Relaxed surfaces of ThZn12 (I4/mmm)

Miller indices refer to the conventional cell with roughly a = 8.9 Å, c = 5.2 Å. A slab's termination, or an adsorbate's site, needn't be the most stable one. Unless it was free, the lattice is the bulk crystal's, which may come from another functional.

A (101) slab (3 Th and 36 Zn atoms), relaxed in r2SCAN with the first 15 atoms held:
39
Lattice="6.7705 0 0 0.982 6.6989 0 0 0 28.6309" pbc="T T F"
Zn 5.479 4.734 11.909
Zn 2.066 1.786 12.266
Zn 4.497 0.647 12.903
Zn 6.28 2.501 12.903
Zn 1.292 4.355 12.903
Zn 3.385 5.85 12.903
Zn 3.722 3.216 13.541
Zn 0.31 0.268 13.898
Zn 2.74 0.694 15.131
Zn 5.298 1.652 15.131
Zn 1.085 2.61 15.131
Zn 2.403 5.002 15.131
Th 5.789 5.002 15.131
Zn 3.515 3.037 16.365
Zn 0.103 0.089 16.722
Zn 3.84 3.318 8.3
Zn 4.4 0.782 8.5
Zn 6.282 2.4 8.51
Zn 1.412 4.24 8.5
Zn 3.285 5.867 8.51
Zn 1.97 1.702 8.845
Zn 5.725 4.947 8.874
Th 7.729 6.678 10.64
Zn 3.313 0.033 10.691
Zn 0.513 3.273 10.691
Zn 4.635 2.333 10.813
Zn 2.981 4.248 10.813
Zn 4.337 0.79 17.373
Zn 6.1 2.703 17.37
Zn 1.41 4.177 17.373
Zn 3.559 5.644 17.37
Zn 1.841 1.59 17.73
Zn 6.046 5.224 18.462
Zn 5.899 0.97 19.494
Th 3.785 3.271 19.494
Zn 1.816 5.696 19.494
Zn 7.222 3.392 19.743
Zn 4.403 6.654 19.743
Zn 1.472 1.272 20.379

A (101) slab (6 Th and 72 Zn atoms), relaxed in r2SCAN with the first 30 atoms held:
78
Lattice="6.7705 0 0 -1.9639 13.3978 0 0 0 28.9882" pbc="T T F"
Zn 4.497 1.965 12.266
Zn 3.515 8.664 12.266
Zn 1.085 4.913 12.623
Zn 0.103 11.612 12.623
Zn 2.403 0.849 13.261
Zn 0.31 2.344 13.261
Zn 5.298 4.198 13.261
Zn 3.515 6.052 13.261
Zn 1.421 7.547 13.261
Zn -0.672 9.042 13.261
Zn 4.316 10.897 13.261
Zn 2.533 12.751 13.261
Zn 2.74 3.483 13.898
Zn 1.758 10.182 13.898
Zn -0.672 6.431 14.255
Zn -1.654 13.13 14.255
Zn 1.421 1.697 15.489
Th 4.807 1.697 15.489
Zn 0.103 4.088 15.489
Zn 4.316 5.046 15.489
Zn 1.758 6.004 15.489
Zn 0.439 8.396 15.489
Th 3.825 8.396 15.489
Zn -0.879 10.787 15.489
Zn 3.334 11.745 15.489
Zn 0.776 12.703 15.489
Zn 2.533 3.662 16.722
Zn 1.551 10.361 16.722
Zn -0.879 6.61 17.079
Zn -1.861 13.309 17.079
Zn 5.726 6.753 8.132
Zn 1.901 10.107 8.65
Zn 2.831 3.362 8.659
Zn 5.265 4.255 8.798
Zn 3.36 5.897 8.787
Zn 1.365 7.565 8.799
Zn -0.526 9.213 8.796
Zn 2.289 0.839 8.865
Zn 0.414 2.467 8.851
Zn 0.94 5.021 8.937
Zn 4.316 11.01 8.863
Zn 2.437 12.623 8.854
Zn 3.786 8.45 9.124
Zn 4.735 1.75 9.243
Zn 0 11.712 9.171
Th 6.741 0.027 10.997
Zn -0.47 3.462 11.026
Zn 2.332 6.671 11.012
Zn -1.456 10.097 11.031
Zn 1.345 13.367 11.045
Zn 3.69 4.37 11.12
Th 5.761 6.723 11.095
Zn 1.016 9.119 11.122
Zn 1.998 2.465 11.198
Zn 2.655 11.065 11.195
Zn 2.594 1.072 17.688
Zn 0.424 2.531 17.713
Zn 5.12 3.999 17.745
Zn 3.347 5.915 17.715
Zn 1.573 7.762 17.742
Zn -0.534 9.278 17.729
Zn 4.12 10.691 17.697
Zn 2.316 12.58 17.709
Zn 0.863 5.111 18.086
Zn -0.244 11.903 18.549
Zn 4.1 8.175 18.805
Zn 5.104 1.414 18.874
Zn 0.901 0.896 19.765
Th 2.805 3.4 19.838
Zn 4.914 5.745 19.834
Th 1.874 10.1 19.842
Zn 3.976 12.379 19.812
Zn -0.178 7.757 19.921
Zn 1.37 13.388 20.04
Zn 6.27 3.266 20.105
Zn 2.432 6.741 20.086
Zn 5.284 10.121 20.057
Zn 0.479 5.42 20.725

A (112) slab (5 Th and 60 Zn atoms), relaxed in r2SCAN with the first 24 atoms held:
65
Lattice="6.7705 0 0 0 12.5206 0 0 0 27.5406" pbc="T T F"
Zn 4.704 2.235 11.727
Zn 4.704 10.286 11.727
Zn 5.479 4.863 12.046
Zn 5.479 7.657 12.046
Th 0 0 12.578
Zn 3.385 0 12.578
Zn 3.385 6.26 12.578
Zn 1.292 4.863 13.11
Zn 1.292 7.657 13.11
Zn 2.066 2.235 13.429
Zn 2.066 10.286 13.429
Zn 6.28 3.13 13.77
Zn 6.28 9.39 13.77
Zn 3.722 4.025 14.111
Zn 3.722 8.495 14.111
Zn 4.497 1.397 14.43
Zn 4.497 11.123 14.43
Zn 2.403 0 14.962
Zn 2.403 6.26 14.962
Th 5.789 6.26 14.962
Zn 0.31 1.397 15.494
Zn 0.31 11.123 15.494
Zn 1.085 4.025 15.814
Zn 1.085 8.495 15.814
Zn 5.032 0 7.801
Th 1.902 0 7.988
Zn 3.284 4.753 8.625
Zn 3.284 7.767 8.625
Zn 3.884 2.225 8.727
Zn 3.884 10.295 8.727
Zn 1.393 3.178 8.9
Zn 1.393 9.343 8.9
Zn 5.645 3.956 9.427
Zn 5.645 8.565 9.427
Zn 6.418 1.396 9.528
Zn 6.418 11.124 9.528
Zn 4.598 6.26 10.065
Th 1.018 6.26 10.183
Zn 4.343 0 10.28
Zn 2.22 1.4 10.725
Zn 2.22 11.12 10.725
Zn 2.972 4.002 11.248
Zn 2.972 8.518 11.248
Zn 0.461 3.105 11.376
Zn 0.461 9.416 11.376
Zn 5.306 3.148 16.167
Zn 5.306 9.372 16.167
Zn 2.81 2.247 16.32
Zn 2.81 10.274 16.32
Zn 3.621 4.973 16.997
Zn 3.621 7.548 16.997
Zn 1.444 0 17.242
Th 4.767 0 17.4
Zn 1.382 6.26 17.404
Zn 6.143 4.837 17.925
Zn 6.143 7.683 17.925
Zn 1.848 3.89 18.474
Zn 1.848 8.63 18.474
Zn 6.679 2.309 18.624
Zn 4.272 2.988 18.556
Zn 4.272 9.533 18.556
Zn 6.679 10.211 18.624
Zn 2.412 1.424 19.102
Zn 2.412 11.097 19.102
Zn 0.314 0 19.54

A (100) slab (3 Th and 36 Zn atoms), relaxed in r2SCAN with the first 13 atoms held:
39
Lattice="5.1569 0 0 0 8.8534 0 0 0 27.634" pbc="T T F"
Zn 2.578 1.266 12.237
Zn 0 2.451 12.237
Th 2.578 4.427 12.237
Zn 0 6.403 12.237
Zn 2.578 7.587 12.237
Zn 0 0 13.503
Zn 0 4.427 14.213
Zn 1.289 2.213 14.45
Zn 3.868 2.213 14.45
Zn 1.289 6.64 14.45
Zn 3.868 6.64 14.45
Zn 2.578 0 14.688
Zn 2.578 4.427 15.397
Zn 2.578 1.961 7.639
Zn 2.578 6.892 7.639
Zn 0 3.14 7.791
Zn 0 5.713 7.791
Th 0 0 7.864
Zn 2.578 4.427 8.958
Zn 2.578 0 9.728
Zn 1.303 2.209 9.994
Zn 3.854 2.209 9.994
Zn 1.303 6.644 9.994
Zn 3.854 6.644 9.994
Zn 0 4.427 10.299
Zn 0 0 10.967
Th 0 0 16.632
Zn 2.578 1.945 16.686
Zn 0 3.15 16.653
Zn 0 5.703 16.653
Zn 2.578 6.908 16.686
Zn 2.578 0 18.736
Zn 1.276 2.225 18.931
Zn 3.881 2.225 18.931
Zn 1.276 6.629 18.931
Zn 3.881 6.629 18.931
Zn 0 4.427 19.016
Zn 2.578 4.427 19.237
Zn 0 0 19.604

A (001) slab (4 Th and 48 Zn atoms), relaxed in r2SCAN:
52
Lattice="8.8534 0 0 0 8.8534 0 0 0 25.9337" pbc="T T F"
Zn 1.973 2.124 7.989
Zn 1.973 6.73 7.989
Zn 3.185 0 8.56
Zn 2.616 4.427 8.949
Zn 4.397 2.392 9.111
Zn 4.397 6.461 9.111
Th 0.039 0 9.201
Zn 8.852 3.171 9.17
Zn 6.503 4.427 9.242
Zn 8.852 5.682 9.17
Zn 5.509 0 9.461
Zn 6.658 2.166 10.207
Zn 6.658 6.687 10.207
Zn 2.286 2.317 10.532
Zn 2.286 6.536 10.532
Zn 2.037 0 11.567
Zn 0.015 1.959 11.642
Zn 0.015 6.894 11.642
Zn 6.929 0 11.669
Th 4.46 4.427 11.698
Zn 4.432 1.276 11.818
Zn 1.289 4.427 11.785
Zn 7.614 4.427 11.787
Zn 4.432 7.577 11.818
Zn 6.631 2.252 12.865
Zn 6.631 6.601 12.865
Zn 2.204 2.175 13.068
Zn 2.204 6.679 13.068
Zn 3.188 0 14.146
Zn 5.716 0 14.149
Zn 0.005 3.15 14.116
Zn 0.005 5.703 14.116
Th 0.033 0 14.236
Zn 4.442 2.468 14.291
Zn 2.502 4.427 14.264
Zn 4.442 6.386 14.291
Zn 6.464 4.427 14.367
Zn 6.713 2.109 15.402
Zn 6.713 6.744 15.402
Zn 2.231 2.26 15.726
Zn 2.231 6.593 15.726
Zn 1.082 4.427 16.473
Zn 2.077 0 16.692
Th 4.466 4.427 16.733
Zn 4.425 1.256 16.764
Zn 8.823 2.034 16.823
Zn 8.823 6.819 16.823
Zn 4.425 7.598 16.764
Zn 7.043 0 16.984
Zn 7.612 4.427 17.374
Zn 6.399 2.303 17.944
Zn 6.399 6.55 17.944

A (101) slab (2 Th and 24 Zn atoms), relaxed in RPBE with the first 12 atoms held:
26
Lattice="6.9306 0 0 1.0272 6.8541 0 0 0 24.4679" pbc="T T F"
Th 0 0 10.77
Zn 3.465 0 10.77
Zn 4.83 2.439 10.77
Zn 0.514 3.427 10.77
Zn 3.128 4.415 10.77
Zn 5.638 4.856 12.062
Zn 2.101 1.81 12.406
Zn 4.61 0.617 13.068
Zn 6.417 2.542 13.068
Zn 1.293 4.468 13.068
Zn 3.465 5.969 13.068
Zn 3.802 3.275 13.731
Zn 3.974 3.422 8.206
Zn 4.56 0.802 8.475
Zn 6.508 2.432 8.476
Zn 1.469 4.39 8.475
Zn 3.369 6.076 8.476
Zn 5.896 5.078 8.949
Zn 2.078 1.79 8.991
Zn 0.235 0.203 14.188
Th 5.862 5.049 15.22
Zn 2.865 0.698 15.343
Zn 1.115 2.73 15.343
Zn 5.502 1.637 15.591
Zn 2.435 5.198 15.591
Zn 3.565 3.071 16.378

A (101) slab (2 Th and 24 Zn atoms), relaxed in RPBE with the first 18 atoms held:
26
Lattice="6.9306 0 0 1.0272 6.8541 0 0 0 24.4679" pbc="T T F"
Zn 3.974 3.422 6.956
Zn 4.56 0.802 7.225
Zn 6.508 2.432 7.226
Zn 1.469 4.39 7.225
Zn 3.369 6.076 7.226
Zn 2.078 1.79 7.741
Zn 5.896 5.078 7.699
Th 0 0 9.52
Zn 3.465 0 9.52
Zn 4.83 2.439 9.52
Zn 0.514 3.427 9.52
Zn 3.128 4.415 9.52
Zn 5.638 4.856 10.812
Zn 2.101 1.81 11.156
Zn 4.61 0.617 11.818
Zn 6.417 2.542 11.818
Zn 1.293 4.468 11.818
Zn 3.465 5.969 11.818
Zn 3.873 3.335 12.199
Zn 0.229 0.197 12.917
Th 5.853 5.041 13.944
Zn 2.844 0.677 14.071
Zn 1.091 2.713 14.071
Zn 5.5 1.617 14.321
Zn 2.415 5.2 14.321
Zn 3.543 3.051 14.938

A (101) slab with H added as an adsorbate (1 H, 2 Th and 24 Zn atoms), relaxed in RPBE with the first 18 atoms held:
27
Lattice="6.9306 0 0 1.0272 6.8541 0 0 0 24.4679" pbc="T T F"
Zn 3.974 3.422 6.956
Zn 4.56 0.802 7.225
Zn 6.508 2.432 7.226
Zn 1.469 4.39 7.225
Zn 3.369 6.076 7.226
Zn 2.078 1.79 7.741
Zn 5.896 5.078 7.699
Th 0 0 9.52
Zn 3.465 0 9.52
Zn 4.83 2.439 9.52
Zn 0.514 3.427 9.52
Zn 3.128 4.415 9.52
Zn 5.638 4.856 10.812
Zn 2.101 1.81 11.156
Zn 4.61 0.617 11.818
Zn 6.417 2.542 11.818
Zn 1.293 4.468 11.818
Zn 3.465 5.969 11.818
Zn 3.868 3.352 12.178
Zn 0.232 0.173 12.914
Zn 2.84 0.685 14.025
Th 5.808 5.035 13.993
Zn 1.049 2.623 14.131
Zn 5.512 1.622 14.312
Zn 2.235 5.096 14.36
Zn 3.511 2.983 14.902
H 3.922 5.993 14.983

A (101) slab with H added as an adsorbate (1 H, 2 Th and 24 Zn atoms), relaxed in RPBE with the first 18 atoms held:
27
Lattice="6.9306 0 0 1.0272 6.8541 0 0 0 24.4679" pbc="T T F"
Zn 3.974 3.422 6.956
Zn 4.56 0.802 7.225
Zn 6.508 2.432 7.226
Zn 1.469 4.39 7.225
Zn 3.369 6.076 7.226
Zn 2.078 1.79 7.741
Zn 5.896 5.078 7.699
Th 0 0 9.52
Zn 3.465 0 9.52
Zn 4.83 2.439 9.52
Zn 0.514 3.427 9.52
Zn 3.128 4.415 9.52
Zn 5.638 4.856 10.812
Zn 2.101 1.81 11.156
Zn 4.61 0.617 11.818
Zn 6.417 2.542 11.818
Zn 1.293 4.468 11.818
Zn 3.465 5.969 11.818
Zn 3.86 3.335 12.202
Zn 0.237 0.239 12.91
Zn 2.82 0.699 13.999
Th 5.8 5.03 13.984
Zn 1.041 2.719 14.11
Zn 5.503 1.617 14.329
Zn 2.214 5.196 14.327
Zn 3.503 2.975 14.893
H 3.826 4.714 15.287
